Relaxed structures from a DFT study of the reaction Bi (adatom) + Si (top layer) → Bi (top layer) + Si (adatom) (incorporation of an adatom) on clean Si(001)-2×1, strained by +1.5% in its plane

They can include metastable forms and reference structures, such as a clean host or a free molecule. Learned potentials proposed many of the starting structures, and made any amorphous part.

A slab (BiH32Si112, net moment 1 μB), relaxed in r2SCAN+rVV10 with the first 64 atoms held:
145
Lattice="15.6054 0 0 0 15.6054 0 0 0 25" pbc="T T F"
H 1.951 0.807 6
H 5.852 0.807 6
H 9.753 0.807 6
H 13.655 0.807 6
H 1.951 3.094 6
H 5.852 3.094 6
H 9.753 3.094 6
H 13.655 3.094 6
H 1.951 4.708 6
H 5.852 4.708 6
H 9.753 4.708 6
H 13.655 4.708 6
H 1.951 6.996 6
H 5.852 6.996 6
H 9.753 6.996 6
H 13.655 6.996 6
H 1.951 8.61 6
H 5.852 8.61 6
H 9.753 8.61 6
H 13.655 8.61 6
H 1.951 10.897 6
H 5.852 10.897 6
H 9.753 10.897 6
H 13.655 10.897 6
H 1.951 12.511 6
H 5.852 12.511 6
H 9.753 12.511 6
H 13.655 12.511 6
H 1.951 14.798 6
H 5.852 14.798 6
H 9.753 14.798 6
H 13.655 14.798 6
Si 1.951 1.951 6.955
Si 5.852 1.951 6.955
Si 9.753 1.951 6.955
Si 13.655 1.951 6.955
Si 1.951 5.852 6.955
Si 5.852 5.852 6.955
Si 9.753 5.852 6.955
Si 13.655 5.852 6.955
Si 1.951 9.753 6.955
Si 5.852 9.753 6.955
Si 9.753 9.753 6.955
Si 13.655 9.753 6.955
Si 1.951 13.655 6.955
Si 5.852 13.655 6.955
Si 9.753 13.655 6.955
Si 13.655 13.655 6.955
Si 0 1.951 8.3
Si 3.901 1.951 8.3
Si 7.803 1.951 8.3
Si 11.704 1.951 8.3
Si 0 5.852 8.3
Si 3.901 5.852 8.3
Si 7.803 5.852 8.3
Si 11.704 5.852 8.3
Si 0 9.753 8.3
Si 3.901 9.753 8.3
Si 7.803 9.753 8.3
Si 11.704 9.753 8.3
Si 0 13.655 8.3
Si 3.901 13.655 8.3
Si 7.803 13.655 8.3
Si 11.704 13.655 8.3
Si 3.957 0.001 9.633
Si 3.918 3.899 9.643
Si 15.537 3.904 9.645
Si 3.958 7.799 9.632
Si 7.78 7.799 9.641
Si 11.751 7.803 9.638
Si 15.604 7.792 9.625
Si 3.914 11.708 9.636
Si 7.749 11.705 9.643
Si 11.715 11.705 9.64
Si 15.562 11.716 9.617
Si 11.758 15.6 9.65
Si 7.765 3.91 9.662
Si 11.716 3.905 9.654
Si 7.799 15.599 9.656
Si 15.578 15.602 9.653
Si 1.979 0.001 10.878
Si 1.917 3.9 10.878
Si 9.746 3.934 10.941
Si 1.983 7.8 10.878
Si 9.768 7.798 10.894
Si 1.92 11.707 10.877
Si 9.726 11.699 10.902
Si 9.793 15.578 10.924
Si 13.696 7.776 11.037
Si 13.654 11.737 11.034
Si 5.87 0.005 11.074
Si 5.826 3.898 11.087
Si 13.619 3.906 11.102
Si 5.864 7.791 11.075
Si 5.818 11.71 11.07
Si 13.666 15.595 11.11
Si 9.769 1.948 12.204
Si 1.948 1.95 12.187
Si 1.947 5.85 12.185
Si 9.676 9.742 12.185
Si 1.934 9.754 12.179
Si 1.945 13.656 12.185
Si 9.752 5.9 12.269
Si 13.723 9.758 12.329
Si 9.799 13.617 12.253
Si 5.795 9.755 12.442
Si 5.848 1.944 12.483
Si 13.65 1.951 12.497
Si 5.841 5.843 12.483
Si 13.65 5.869 12.499
Si 13.64 13.635 12.515
Si 5.82 13.664 12.464
Si 11.662 9.765 13.451
Si 7.839 9.779 13.646
Si 3.782 1.849 13.715
Si 11.589 1.854 13.736
Si 7.921 2.018 13.704
Si 0.115 2.05 13.717
Si 0.115 5.746 13.713
Si 7.899 5.771 13.709
Si 3.777 5.957 13.711
Si 3.76 9.652 13.7
Si 0.089 9.853 13.695
Si 0.113 13.547 13.712
Si 7.878 13.63 13.69
Si 3.771 13.762 13.718
Si 11.611 6.006 13.806
Si 11.592 13.625 13.813
Si 2.901 3.902 14.441
Si 0.979 7.806 14.43
Si 2.887 11.706 14.432
Si 0.992 15.601 14.443
Si 8.837 0.002 14.452
Si 10.701 3.921 14.466
Si 8.556 11.684 14.785
Si 10.934 11.566 14.906
Si 8.475 3.892 15.03
Si 10.953 8.014 14.976
Si 3.221 0.004 15.133
Si 0.672 3.899 15.13
Si 3.21 7.809 15.121
Si 0.655 11.692 15.115
Si 11.05 15.576 15.11
Bi 8.259 7.815 15.431
Si 12.256 9.81 15.801

A slab (BiH32Si112, net moment 1 μB), relaxed in r2SCAN+rVV10 with the first 64 atoms held:
145
Lattice="15.6054 0 0 0 15.6054 0 0 0 25" pbc="T T F"
H 1.951 0.807 6
H 5.852 0.807 6
H 9.753 0.807 6
H 13.655 0.807 6
H 1.951 3.094 6
H 5.852 3.094 6
H 9.753 3.094 6
H 13.655 3.094 6
H 1.951 4.708 6
H 5.852 4.708 6
H 9.753 4.708 6
H 13.655 4.708 6
H 1.951 6.996 6
H 5.852 6.996 6
H 9.753 6.996 6
H 13.655 6.996 6
H 1.951 8.61 6
H 5.852 8.61 6
H 9.753 8.61 6
H 13.655 8.61 6
H 1.951 10.897 6
H 5.852 10.897 6
H 9.753 10.897 6
H 13.655 10.897 6
H 1.951 12.511 6
H 5.852 12.511 6
H 9.753 12.511 6
H 13.655 12.511 6
H 1.951 14.798 6
H 5.852 14.798 6
H 9.753 14.798 6
H 13.655 14.798 6
Si 1.951 1.951 6.955
Si 5.852 1.951 6.955
Si 9.753 1.951 6.955
Si 13.655 1.951 6.955
Si 1.951 5.852 6.955
Si 5.852 5.852 6.955
Si 9.753 5.852 6.955
Si 13.655 5.852 6.955
Si 1.951 9.753 6.955
Si 5.852 9.753 6.955
Si 9.753 9.753 6.955
Si 13.655 9.753 6.955
Si 1.951 13.655 6.955
Si 5.852 13.655 6.955
Si 9.753 13.655 6.955
Si 13.655 13.655 6.955
Si 0 1.951 8.3
Si 3.901 1.951 8.3
Si 7.803 1.951 8.3
Si 11.704 1.951 8.3
Si 0 5.852 8.3
Si 3.901 5.852 8.3
Si 7.803 5.852 8.3
Si 11.704 5.852 8.3
Si 0 9.753 8.3
Si 3.901 9.753 8.3
Si 7.803 9.753 8.3
Si 11.704 9.753 8.3
Si 0 13.655 8.3
Si 3.901 13.655 8.3
Si 7.803 13.655 8.3
Si 11.704 13.655 8.3
Si 3.951 0.006 9.647
Si 3.917 3.899 9.634
Si 7.771 3.891 9.623
Si 11.715 3.898 9.641
Si 15.557 3.899 9.64
Si 3.946 7.802 9.642
Si 7.793 7.813 9.624
Si 11.747 7.807 9.633
Si 15.581 7.806 9.64
Si 3.918 11.702 9.648
Si 11.718 11.705 9.649
Si 11.763 15.604 9.631
Si 7.774 0.003 9.651
Si 15.601 0.007 9.658
Si 7.745 11.699 9.653
Si 15.569 11.699 9.656
Si 1.988 0.03 10.927
Si 1.929 3.902 10.895
Si 9.731 3.909 10.902
Si 1.96 7.805 10.897
Si 9.771 7.804 10.884
Si 1.945 11.686 10.929
Si 9.727 11.689 10.908
Si 9.783 15.603 10.87
Si 5.853 3.864 11.026
Si 5.889 7.827 11.045
Si 5.857 0.011 11.102
Si 13.627 3.887 11.064
Si 13.658 7.814 11.065
Si 5.817 11.701 11.097
Si 13.636 11.715 11.08
Si 13.674 15.6 11.078
Si 9.753 1.94 12.186
Si 1.878 5.854 12.183
Si 9.705 5.87 12.202
Si 9.719 9.73 12.213
Si 1.964 13.661 12.205
Si 9.757 13.661 12.188
Si 1.994 1.992 12.251
Si 5.924 5.832 12.326
Si 1.955 9.72 12.251
Si 13.605 5.848 12.423
Si 13.622 1.942 12.468
Si 5.83 1.967 12.506
Si 5.852 9.746 12.498
Si 13.659 9.764 12.464
Si 5.841 13.661 12.488
Si 13.65 13.66 12.49
Si 3.87 5.835 13.445
Si 11.574 1.83 13.724
Si 0.077 1.99 13.689
Si 7.908 2.025 13.7
Si 7.888 5.744 13.678
Si 0.026 5.855 13.66
Si 11.574 5.889 13.679
Si 11.598 9.716 13.69
Si 0.102 9.814 13.715
Si 7.912 9.848 13.706
Si 0.119 13.572 13.709
Si 7.911 13.584 13.703
Si 3.786 13.756 13.734
Si 11.583 13.775 13.723
Si 3.787 1.993 13.812
Si 3.809 9.616 13.787
Si 8.805 0.003 14.441
Si 10.65 3.866 14.421
Si 10.67 11.738 14.432
Si 2.902 11.689 14.462
Si 1.024 15.604 14.452
Si 0.744 3.942 14.807
Si 0.685 7.799 14.768
Si 3.118 4.053 14.895
Si 3.051 7.614 14.902
Si 10.952 7.801 14.903
Si 3.235 0.037 15.095
Si 8.424 3.887 15.064
Si 0.678 11.698 15.052
Si 8.448 11.723 15.066
Si 11.035 -0.001 15.161
Bi 8.253 7.78 15.424
Si 4.357 5.867 15.816

A slab (BiH32Si112, net moment 1 μB), relaxed in r2SCAN+rVV10 with the first 64 atoms held:
145
Lattice="15.6054 0 0 0 15.6054 0 0 0 25" pbc="T T F"
H 1.951 0.807 6
H 5.852 0.807 6
H 9.753 0.807 6
H 13.655 0.807 6
H 1.951 3.094 6
H 5.852 3.094 6
H 9.753 3.094 6
H 13.655 3.094 6
H 1.951 4.708 6
H 5.852 4.708 6
H 9.753 4.708 6
H 13.655 4.708 6
H 1.951 6.996 6
H 5.852 6.996 6
H 9.753 6.996 6
H 13.655 6.996 6
H 1.951 8.61 6
H 5.852 8.61 6
H 9.753 8.61 6
H 13.655 8.61 6
H 1.951 10.897 6
H 5.852 10.897 6
H 9.753 10.897 6
H 13.655 10.897 6
H 1.951 12.511 6
H 5.852 12.511 6
H 9.753 12.511 6
H 13.655 12.511 6
H 1.951 14.798 6
H 5.852 14.798 6
H 9.753 14.798 6
H 13.655 14.798 6
Si 1.951 1.951 6.955
Si 5.852 1.951 6.955
Si 9.753 1.951 6.955
Si 13.655 1.951 6.955
Si 1.951 5.852 6.955
Si 5.852 5.852 6.955
Si 9.753 5.852 6.955
Si 13.655 5.852 6.955
Si 1.951 9.753 6.955
Si 5.852 9.753 6.955
Si 9.753 9.753 6.955
Si 13.655 9.753 6.955
Si 1.951 13.655 6.955
Si 5.852 13.655 6.955
Si 9.753 13.655 6.955
Si 13.655 13.655 6.955
Si 0 1.951 8.3
Si 3.901 1.951 8.3
Si 7.803 1.951 8.3
Si 11.704 1.951 8.3
Si 0 5.852 8.3
Si 3.901 5.852 8.3
Si 7.803 5.852 8.3
Si 11.704 5.852 8.3
Si 0 9.753 8.3
Si 3.901 9.753 8.3
Si 7.803 9.753 8.3
Si 11.704 9.753 8.3
Si 0 13.655 8.3
Si 3.901 13.655 8.3
Si 7.803 13.655 8.3
Si 11.704 13.655 8.3
Si 7.744 0.002 9.631
Si 7.789 3.9 9.649
Si 15.589 3.904 9.649
Si 3.929 7.799 9.641
Si 7.762 7.799 9.632
Si 11.718 7.792 9.62
Si 15.566 7.804 9.639
Si 3.949 11.708 9.638
Si 7.793 11.707 9.641
Si 11.733 11.715 9.626
Si 15.589 11.707 9.636
Si 15.553 15.6 9.649
Si 3.938 3.906 9.655
Si 11.758 3.905 9.654
Si 3.903 15.599 9.656
Si 11.731 15.602 9.651
Si 9.723 0.002 10.872
Si 1.957 3.92 10.928
Si 9.778 3.911 10.914
Si 1.945 7.801 10.897
Si 9.743 7.8 10.878
Si 1.972 11.705 10.895
Si 9.775 11.698 10.909
Si 1.912 15.577 10.927
Si 13.624 7.778 11.037
Si 13.652 11.743 11.028
Si 5.83 0.007 11.074
Si 5.87 3.889 11.078
Si 13.688 3.902 11.097
Si 5.852 7.791 11.067
Si 5.878 11.721 11.061
Si 13.645 15.594 11.106
Si 1.937 1.946 12.205
Si 9.749 1.941 12.195
Si 1.949 5.886 12.25
Si 9.783 5.879 12.208
Si 9.797 9.727 12.198
Si 2.022 9.753 12.184
Si 9.753 13.666 12.193
Si 13.588 9.768 12.32
Si 1.907 13.615 12.251
Si 5.901 9.763 12.421
Si 5.855 1.943 12.489
Si 13.662 1.946 12.493
Si 5.849 5.837 12.463
Si 13.665 5.863 12.488
Si 13.674 13.637 12.511
Si 5.885 13.668 12.466
Si 0.033 9.771 13.449
Si 7.916 1.808 13.729
Si 0.114 1.851 13.735
Si 3.781 2.035 13.709
Si 11.594 2.033 13.714
Si 3.802 5.788 13.715
Si 7.917 5.847 13.665
Si 11.604 5.787 13.701
Si 3.877 9.753 13.658
Si 7.939 9.763 13.652
Si 11.626 9.826 13.681
Si 3.825 13.618 13.686
Si 11.597 13.569 13.71
Si 7.927 13.802 13.731
Si 0.096 5.992 13.787
Si 0.115 13.612 13.813
Si 8.828 3.835 14.397
Si 8.847 11.774 14.388
Si 2.876 0.003 14.451
Si 1 3.918 14.462
Si 10.704 15.603 14.458
Si 3.219 7.807 14.765
Si 11.136 7.814 14.784
Si 3.161 11.667 14.804
Si 0.854 7.993 14.905
Si 0.788 11.554 14.899
Si 3.224 3.908 15.056
Si 11.04 3.906 15.073
Si 11.06 11.695 15.066
Si 0.666 15.569 15.095
Si 8.471 0.003 15.182
Bi 8.485 7.811 15.459
Si 15.151 9.742 15.818

A slab (BiH32Si112, net moment 1 μB), relaxed in r2SCAN+rVV10 with the first 64 atoms held:
145
Lattice="15.6054 0 0 0 15.6054 0 0 0 25" pbc="T T F"
H 1.951 0.807 6
H 5.852 0.807 6
H 9.753 0.807 6
H 13.655 0.807 6
H 1.951 3.094 6
H 5.852 3.094 6
H 9.753 3.094 6
H 13.655 3.094 6
H 1.951 4.708 6
H 5.852 4.708 6
H 9.753 4.708 6
H 13.655 4.708 6
H 1.951 6.996 6
H 5.852 6.996 6
H 9.753 6.996 6
H 13.655 6.996 6
H 1.951 8.61 6
H 5.852 8.61 6
H 9.753 8.61 6
H 13.655 8.61 6
H 1.951 10.897 6
H 5.852 10.897 6
H 9.753 10.897 6
H 13.655 10.897 6
H 1.951 12.511 6
H 5.852 12.511 6
H 9.753 12.511 6
H 13.655 12.511 6
H 1.951 14.798 6
H 5.852 14.798 6
H 9.753 14.798 6
H 13.655 14.798 6
Si 1.951 1.951 6.955
Si 5.852 1.951 6.955
Si 9.753 1.951 6.955
Si 13.655 1.951 6.955
Si 1.951 5.852 6.955
Si 5.852 5.852 6.955
Si 9.753 5.852 6.955
Si 13.655 5.852 6.955
Si 1.951 9.753 6.955
Si 5.852 9.753 6.955
Si 9.753 9.753 6.955
Si 13.655 9.753 6.955
Si 1.951 13.655 6.955
Si 5.852 13.655 6.955
Si 9.753 13.655 6.955
Si 13.655 13.655 6.955
Si 0 1.951 8.3
Si 3.901 1.951 8.3
Si 7.803 1.951 8.3
Si 11.704 1.951 8.3
Si 0 5.852 8.3
Si 3.901 5.852 8.3
Si 7.803 5.852 8.3
Si 11.704 5.852 8.3
Si 0 9.753 8.3
Si 3.901 9.753 8.3
Si 7.803 9.753 8.3
Si 11.704 9.753 8.3
Si 0 13.655 8.3
Si 3.901 13.655 8.3
Si 7.803 13.655 8.3
Si 11.704 13.655 8.3
Si 7.786 0 9.635
Si 11.757 0 9.641
Si 3.907 3.911 9.623
Si 11.727 3.905 9.644
Si 15.557 3.903 9.626
Si 3.969 7.801 9.644
Si 7.781 7.799 9.649
Si 15.587 7.804 9.644
Si 15.553 11.704 9.63
Si 3.94 15.593 9.613
Si 15.589 15.603 9.638
Si 7.771 3.904 9.65
Si 11.737 7.794 9.661
Si 3.931 11.709 9.652
Si 7.758 11.706 9.659
Si 11.704 11.71 9.661
Si 9.776 0.004 10.889
Si 1.923 3.902 10.876
Si 9.756 3.92 10.923
Si 1.984 7.805 10.878
Si 9.751 7.773 10.93
Si 1.924 11.704 10.876
Si 1.98 15.602 10.876
Si 5.813 3.927 11.036
Si 9.722 11.713 10.953
Si 5.845 15.572 11.026
Si 13.653 3.906 11.061
Si 5.882 7.797 11.104
Si 13.675 7.804 11.085
Si 5.841 11.717 11.109
Si 13.64 11.705 11.067
Si 13.684 15.602 11.075
Si 1.969 1.95 12.179
Si 9.823 1.95 12.186
Si 1.956 5.853 12.182
Si 9.717 9.727 12.225
Si 1.954 9.755 12.185
Si 1.955 13.654 12.184
Si 9.711 13.699 12.248
Si 5.774 1.94 12.323
Si 9.723 5.836 12.282
Si 13.717 1.958 12.445
Si 5.855 5.829 12.497
Si 13.684 5.845 12.467
Si 5.856 9.759 12.496
Si 13.672 9.764 12.468
Si 13.685 13.647 12.465
Si 5.863 13.683 12.509
Si 7.827 1.919 13.444
Si 3.81 1.848 13.696
Si 11.676 1.954 13.664
Si 0.146 2.055 13.703
Si 0.132 5.741 13.713
Si 11.63 5.862 13.701
Si 3.787 5.955 13.707
Si 3.786 9.656 13.711
Si 11.604 9.712 13.688
Si 7.913 9.836 13.723
Si 0.123 9.859 13.714
Si 0.129 13.549 13.716
Si 11.626 13.699 13.689
Si 3.787 13.766 13.712
Si 7.888 5.714 13.783
Si 7.911 13.732 13.803
Si 1.016 -0.001 14.431
Si 2.924 3.896 14.428
Si 0.999 7.801 14.438
Si 2.909 11.711 14.441
Si 10.661 11.716 14.449
Si 10.968 0.042 14.815
Si 10.972 3.883 14.773
Si 8.592 0.154 14.906
Si 8.602 3.707 14.881
Si 11.037 7.788 14.909
Si 8.446 11.754 15.019
Si 3.245 0.011 15.122
Si 0.696 3.893 15.129
Si 3.229 7.805 15.122
Si 0.679 11.704 15.135
Bi 8.349 7.796 15.474
Si 7.331 1.944 15.809

A slab (BiH32Si112, net moment 1 μB), relaxed in r2SCAN+rVV10 with the first 64 atoms held:
145
Lattice="15.6054 0 0 0 15.6054 0 0 0 25" pbc="T T F"
H 1.951 0.807 6
H 5.852 0.807 6
H 9.753 0.807 6
H 13.655 0.807 6
H 1.951 3.094 6
H 5.852 3.094 6
H 9.753 3.094 6
H 13.655 3.094 6
H 1.951 4.708 6
H 5.852 4.708 6
H 9.753 4.708 6
H 13.655 4.708 6
H 1.951 6.996 6
H 5.852 6.996 6
H 9.753 6.996 6
H 13.655 6.996 6
H 1.951 8.61 6
H 5.852 8.61 6
H 9.753 8.61 6
H 13.655 8.61 6
H 1.951 10.897 6
H 5.852 10.897 6
H 9.753 10.897 6
H 13.655 10.897 6
H 1.951 12.511 6
H 5.852 12.511 6
H 9.753 12.511 6
H 13.655 12.511 6
H 1.951 14.798 6
H 5.852 14.798 6
H 9.753 14.798 6
H 13.655 14.798 6
Si 1.951 1.951 6.955
Si 5.852 1.951 6.955
Si 9.753 1.951 6.955
Si 13.655 1.951 6.955
Si 1.951 5.852 6.955
Si 5.852 5.852 6.955
Si 9.753 5.852 6.955
Si 13.655 5.852 6.955
Si 1.951 9.753 6.955
Si 5.852 9.753 6.955
Si 9.753 9.753 6.955
Si 13.655 9.753 6.955
Si 1.951 13.655 6.955
Si 5.852 13.655 6.955
Si 9.753 13.655 6.955
Si 13.655 13.655 6.955
Si 0 1.951 8.3
Si 3.901 1.951 8.3
Si 7.803 1.951 8.3
Si 11.704 1.951 8.3
Si 0 5.852 8.3
Si 3.901 5.852 8.3
Si 7.803 5.852 8.3
Si 11.704 5.852 8.3
Si 0 9.753 8.3
Si 3.901 9.753 8.3
Si 7.803 9.753 8.3
Si 11.704 9.753 8.3
Si 0 13.655 8.3
Si 3.901 13.655 8.3
Si 7.803 13.655 8.3
Si 11.704 13.655 8.3
Si 3.917 -0.001 9.644
Si 7.74 -0.001 9.637
Si 11.725 0.003 9.636
Si 15.544 -0.001 9.637
Si 3.959 3.897 9.633
Si 15.587 3.899 9.644
Si 3.92 7.8 9.639
Si 11.72 7.806 9.65
Si 15.552 7.799 9.628
Si 3.961 11.707 9.634
Si 7.785 11.703 9.645
Si 11.751 11.702 9.647
Si 15.591 11.707 9.64
Si 7.793 3.903 9.651
Si 11.753 3.903 9.651
Si 7.758 7.807 9.651
Si 9.729 0.011 10.865
Si 1.983 3.898 10.877
Si 9.779 3.933 10.921
Si 1.921 7.798 10.874
Si 9.736 7.832 10.919
Si 1.984 11.705 10.877
Si 9.77 11.695 10.906
Si 1.916 15.604 10.879
Si 13.628 -0.001 11.084
Si 5.872 3.888 11.075
Si 13.678 3.895 11.088
Si 5.827 7.791 11.077
Si 13.645 7.785 11.066
Si 5.871 11.707 11.08
Si 13.68 11.704 11.076
Si 5.825 15.6 11.09
Si 1.948 1.948 12.185
Si 9.741 1.953 12.195
Si 1.949 5.848 12.184
Si 9.768 5.894 12.235
Si 1.955 9.75 12.178
Si 1.95 13.654 12.187
Si 9.722 13.67 12.165
Si 9.757 9.772 12.253
Si 13.697 9.739 12.438
Si 5.849 1.945 12.486
Si 13.655 1.942 12.488
Si 5.837 5.832 12.462
Si 13.659 5.845 12.479
Si 5.829 9.746 12.456
Si 5.86 13.653 12.492
Si 13.66 13.653 12.48
Si 0.117 1.842 13.716
Si 7.907 1.822 13.727
Si 3.781 2.048 13.713
Si 11.586 2.037 13.716
Si 3.783 5.739 13.708
Si 11.602 5.8 13.717
Si 7.888 5.877 13.693
Si 0.117 5.951 13.708
Si 0.128 9.64 13.702
Si 11.666 9.745 13.673
Si 7.877 9.804 13.684
Si 3.783 9.854 13.704
Si 3.788 13.549 13.714
Si 11.566 13.627 13.681
Si 0.117 13.756 13.719
Si 7.949 13.777 13.701
Si 0.998 3.898 14.436
Si 8.8 3.862 14.399
Si 2.907 7.796 14.429
Si 0.998 11.698 14.433
Si 2.901 15.6 14.439
Si 10.64 0.024 14.465
Si 8.433 11.772 14.834
Si 11.144 7.8 14.876
Si 11.031 11.665 14.895
Si 3.225 3.896 15.128
Si 11.016 3.911 15.059
Si 0.679 7.797 15.123
Si 3.226 11.699 15.124
Si 0.673 15.602 15.135
Si 8.42 15.598 15.165
Bi 8.494 7.869 15.524
Si 9.646 10.802 16.512

A slab (BiH32Si112, net moment 1 μB), relaxed in r2SCAN+rVV10 with the first 64 atoms held:
145
Lattice="15.6054 0 0 0 15.6054 0 0 0 25" pbc="T T F"
H 1.951 0.807 6
H 5.852 0.807 6
H 9.753 0.807 6
H 13.655 0.807 6
H 1.951 3.094 6
H 5.852 3.094 6
H 9.753 3.094 6
H 13.655 3.094 6
H 1.951 4.708 6
H 5.852 4.708 6
H 9.753 4.708 6
H 13.655 4.708 6
H 1.951 6.996 6
H 5.852 6.996 6
H 9.753 6.996 6
H 13.655 6.996 6
H 1.951 8.61 6
H 5.852 8.61 6
H 9.753 8.61 6
H 13.655 8.61 6
H 1.951 10.897 6
H 5.852 10.897 6
H 9.753 10.897 6
H 13.655 10.897 6
H 1.951 12.511 6
H 5.852 12.511 6
H 9.753 12.511 6
H 13.655 12.511 6
H 1.951 14.798 6
H 5.852 14.798 6
H 9.753 14.798 6
H 13.655 14.798 6
Si 1.951 1.951 6.955
Si 5.852 1.951 6.955
Si 9.753 1.951 6.955
Si 13.655 1.951 6.955
Si 1.951 5.852 6.955
Si 5.852 5.852 6.955
Si 9.753 5.852 6.955
Si 13.655 5.852 6.955
Si 1.951 9.753 6.955
Si 5.852 9.753 6.955
Si 9.753 9.753 6.955
Si 13.655 9.753 6.955
Si 1.951 13.655 6.955
Si 5.852 13.655 6.955
Si 9.753 13.655 6.955
Si 13.655 13.655 6.955
Si 0 1.951 8.3
Si 3.901 1.951 8.3
Si 7.803 1.951 8.3
Si 11.704 1.951 8.3
Si 0 5.852 8.3
Si 3.901 5.852 8.3
Si 7.803 5.852 8.3
Si 11.704 5.852 8.3
Si 0 9.753 8.3
Si 3.901 9.753 8.3
Si 7.803 9.753 8.3
Si 11.704 9.753 8.3
Si 0 13.655 8.3
Si 3.901 13.655 8.3
Si 7.803 13.655 8.3
Si 11.704 13.655 8.3
Si 3.917 0.001 9.644
Si 7.74 0.001 9.637
Si 15.544 0.001 9.637
Si 3.96 3.898 9.634
Si 7.785 3.903 9.645
Si 11.75 3.903 9.648
Si 15.591 3.898 9.64
Si 3.919 7.805 9.639
Si 11.719 7.799 9.649
Si 15.552 7.807 9.628
Si 3.96 11.708 9.632
Si 15.587 11.706 9.644
Si 11.725 15.603 9.635
Si 7.758 7.798 9.651
Si 7.794 11.703 9.651
Si 11.753 11.702 9.651
Si 1.916 0.001 10.879
Si 1.983 3.9 10.878
Si 9.769 3.911 10.906
Si 1.921 7.806 10.875
Si 9.736 7.773 10.92
Si 1.983 11.707 10.877
Si 9.78 11.673 10.921
Si 9.73 15.594 10.865
Si 5.825 0.005 11.09
Si 13.628 0.001 11.084
Si 5.871 3.899 11.08
Si 13.68 3.901 11.076
Si 5.827 7.814 11.076
Si 13.644 7.82 11.066
Si 5.872 11.718 11.074
Si 13.678 11.711 11.088
Si 9.722 1.936 12.164
Si 1.949 1.951 12.188
Si 1.954 5.854 12.18
Si 9.767 9.711 12.235
Si 1.95 9.756 12.183
Si 1.948 13.657 12.187
Si 9.741 13.652 12.195
Si 9.757 5.834 12.254
Si 13.696 5.866 12.437
Si 5.859 1.953 12.493
Si 13.66 1.953 12.48
Si 5.828 5.86 12.456
Si 5.837 9.773 12.462
Si 13.658 9.761 12.479
Si 5.848 13.661 12.486
Si 13.655 13.663 12.487
Si 0.116 1.848 13.719
Si 7.95 1.827 13.7
Si 11.565 1.98 13.68
Si 3.786 2.057 13.715
Si 3.782 5.752 13.704
Si 7.876 5.802 13.684
Si 11.665 5.861 13.673
Si 0.126 5.964 13.703
Si 0.117 9.654 13.707
Si 7.887 9.727 13.692
Si 11.601 9.805 13.716
Si 3.783 9.867 13.708
Si 3.781 13.558 13.714
Si 11.586 13.569 13.717
Si 0.116 13.762 13.717
Si 7.907 13.783 13.726
Si 2.899 0.006 14.439
Si 0.996 3.907 14.432
Si 2.906 7.81 14.428
Si 0.998 11.707 14.436
Si 8.801 11.742 14.398
Si 10.642 15.582 14.466
Si 8.435 3.833 14.833
Si 11.028 3.94 14.894
Si 11.144 7.805 14.877
Si 0.671 0.002 15.138
Si 3.223 3.907 15.125
Si 0.679 7.809 15.123
Si 3.227 11.71 15.132
Si 11.017 11.694 15.06
Si 8.421 0.007 15.165
Bi 8.493 7.736 15.525
Si 9.646 4.798 16.518
